Relaxed structures from a DFT study of the gas-phase reaction WF6 + Si(NH2)(OSiH3)3 → W(NHSi(OSiH3)3)F5 + HF; second reactant: a molecular model of an amino group on oxide, surface modeled: silicon oxynitride

They can include metastable forms and fragments. Learned potentials proposed many of the starting structures.

A free molecule (5 F, 10 H, 1 N, 3 O, 4 Si and 1 W atoms, singlet), relaxed in ωB97X-D3(BJ):
24
pbc="F F F"
W 1.943 -1.878 0.581
F 0.648 -2.762 1.569
F 2.547 -3.604 0.174
F 0.78 -1.821 -0.862
F 3.336 -1.32 -0.506
F 3.029 -1.72 2.056
N 1.298 -0.121 0.993
H 1.74 0.391 1.751
Si -0.106 0.699 0.343
O 0.138 1.116 -1.189
Si 0.815 0.791 -2.654
H 2.199 0.297 -2.465
H 0.83 2.058 -3.423
H 0.002 -0.22 -3.368
O -0.29 2.012 1.267
Si -1.569 2.949 1.725
H -2.579 2.985 0.637
H -1.058 4.313 1.991
H -2.18 2.388 2.954
O -1.395 -0.257 0.489
Si -2.321 -1.341 -0.339
H -1.921 -2.718 0.033
H -3.734 -1.103 0.042
H -2.15 -1.133 -1.797

The reactants' complex (6 F, 11 H, 1 N, 3 O, 4 Si and 1 W atoms, singlet), relaxed in ωB97X-D3(BJ):
26
pbc="F F F"
W -1.752 -1.306 1.761
F -0.799 -2.595 2.721
F -0.714 -0.182 2.842
F -3.049 -0.173 2.455
F -1.853 0.013 0.411
F -1.84 -2.392 0.238
F -3.121 -2.466 2.235
N 0.333 -1.316 0.88
H 0.952 -1.284 1.688
H 0.442 -2.243 0.471
Si 0.838 -0.083 -0.314
O 0.061 -0.362 -1.683
Si -1.306 -0.188 -2.595
H -0.88 -0.273 -4.013
H -2.256 -1.279 -2.288
H -1.922 1.133 -2.338
O 0.647 1.374 0.318
Si -0.358 2.645 0.649
H -1.313 2.831 -0.468
H -1.073 2.408 1.92
H 0.509 3.843 0.768
O 2.415 -0.38 -0.51
Si 3.721 0.401 -1.148
H 4.476 1.064 -0.057
H 3.265 1.416 -2.131
H 4.577 -0.607 -1.816
